Relaxed structures from a DFT study of the aqueous oxidation of the Si-Ge bond of SiH2(GeH3)-GeH3 (a cluster model of SiGe) by H2SO5; 3 further explicit waters, its parts already together, one-step oxidation

They can include metastable forms and fragments. Learned potentials proposed many of the starting structures.

The reactants' complex (2 Ge, 16 H, 8 O, 1 S and 1 Si atoms, singlet), relaxed in B3LYP-D4 in a continuum of water:
28
pbc="F F F"
Ge -1.651 2.152 2.698
Si -0.805 3.001 0.63
Ge 1.516 2.484 0.378
O -1.779 -0.272 -0.53
O -1.576 -1.696 -0.591
S -0.97 -2.267 0.849
O 0.244 -1.488 1.099
O -1.993 -2.076 1.847
O -0.725 -3.641 0.441
O 1.239 -3.72 -1.704
O 1.817 -1.336 -1.013
O 0.253 0.289 -2.293
H -3.192 2.223 2.749
H -1.225 0.688 2.908
H -1.096 2.984 3.874
H -0.982 4.479 0.596
H -1.575 2.436 -0.509
H 2.374 3.445 1.227
H 1.817 1.045 0.833
H 1.958 2.623 -1.096
H -1.061 0.041 -1.141
H 1.338 -1.333 -0.128
H 0.579 -3.927 -1.009
H 1.953 -4.366 -1.585
H 1.282 -0.697 -1.596
H 1.674 -2.297 -1.374
H 0.584 1.2 -2.366
H 0.002 0.025 -3.194

The products' complex (2 Ge, 16 H, 8 O, 1 S and 1 Si atoms, singlet), relaxed in B3LYP-D4 in a continuum of water:
28
pbc="F F F"
Ge -1.933 0.628 -2.194
Si -2.496 -1.254 -0.83
Ge 2.926 0.117 -2.731
O -1.431 -1.462 0.443
O 1.1 1.125 -0.172
S 1.907 -0.059 0.135
O 2.529 -0.008 1.457
O 1.163 -1.307 -0.088
O 3.106 -0.065 -0.869
O -1.334 -0.043 2.615
O 0.938 -0.642 3.623
O -0.81 2.176 1.48
H -1.919 1.933 -1.373
H -2.992 0.777 -3.309
H -0.557 0.453 -2.863
H -2.528 -2.488 -1.659
H -3.824 -1.07 -0.196
H 2.475 1.562 -2.948
H 4.36 -0.18 -3.162
H 1.896 -0.935 -3.142
H 1.031 -1.586 3.829
H -1.544 2.452 0.908
H -0.109 1.861 0.859
H -1.172 0.894 2.207
H 1.567 -0.47 2.883
H -0.457 -1.441 0.231
H -1.451 -0.648 1.809
H -0.442 -0.32 3.057
